Relaxed point defects in LuBiO2 (R-3m)

Each is one defect in a periodic cell, named by the atoms that it adds and removes. Nearby atoms may have rearranged, and its site needn't be the most stable one. Unless it was free, the lattice is the bulk crystal's, which may come from another functional.

One interstitial Li atom (Bi16LiLu16O32), relaxed in r2SCAN with the lattice free:
65
Lattice="-6.8639 -3.9629 -6.9194 0 -7.9257 6.9194 -6.8639 3.9629 6.9194" pbc="T T T"
Li -6.862 -5.944 -5.167
Bi -6.862 -2.008 -3.456
Bi -6.862 -8.03 -3.317
Bi -8.669 -4.901 -3.317
Bi -5.055 -4.901 -3.317
O -6.862 -7.929 -1.027
O -8.582 -4.951 -1.027
O -5.143 -4.951 -1.027
O -6.862 -1.991 -1.045
O -10.257 -1.947 -1.044
O -3.468 -1.947 -1.044
Lu -8.592 -8.916 0.044
Lu -5.133 -8.916 0.044
Lu -10.301 -5.956 0.044
Lu -3.424 -5.956 0.044
Lu -8.571 -2.96 0.044
Lu -5.154 -2.96 0.044
Lu -6.862 -5.944 0.06
Lu -10.311 -0.009 0.069
Lu -3.414 -0.009 0.069
O -6.862 -9.934 1.042
O -10.318 -3.949 1.042
O -3.407 -3.949 1.042
O -12.141 -1.066 1.043
O -1.584 -1.066 1.043
O -8.575 -6.933 1.082
O -5.15 -6.933 1.082
O -6.862 -3.966 1.082
O -8.569 -0.986 1.088
O -5.156 -0.986 1.088
Bi -10.289 -9.868 3.467
Bi -3.436 -9.868 3.467
Bi -11.974 -6.949 3.467
Bi -8.581 -6.936 3.504
Bi -5.144 -6.936 3.504
Bi -1.751 -6.949 3.467
Bi -6.862 -3.959 3.504
Bi -10.318 -3.949 3.464
Bi -3.407 -3.949 3.464
Bi -8.547 -1.014 3.467
Bi -5.177 -1.014 3.467
O -6.862 1.982 5.769
O -8.613 -6.955 5.888
O -5.112 -6.955 5.888
O -11.962 -6.919 5.875
O -1.763 -6.919 5.875
O -10.303 -3.957 5.875
O -3.422 -3.957 5.875
O -6.862 -3.922 5.888
O -8.568 -1.04 5.875
O -5.157 -1.04 5.875
Lu -8.615 0.97 6.774
Lu -5.11 0.97 6.774
Lu -6.862 -7.926 6.907
Lu -8.579 -4.953 6.907
Lu -5.146 -4.953 6.907
Lu -6.862 -1.962 6.989
O -6.862 -5.944 7.932
O -10.286 -5.938 8.007
O -3.439 -5.938 8.007
O -8.58 -2.982 8.007
O -5.145 -2.982 8.007
O -6.862 0.151 7.963
Bi -6.862 -5.944 10.323
Lu -6.862 -3.921 13.694
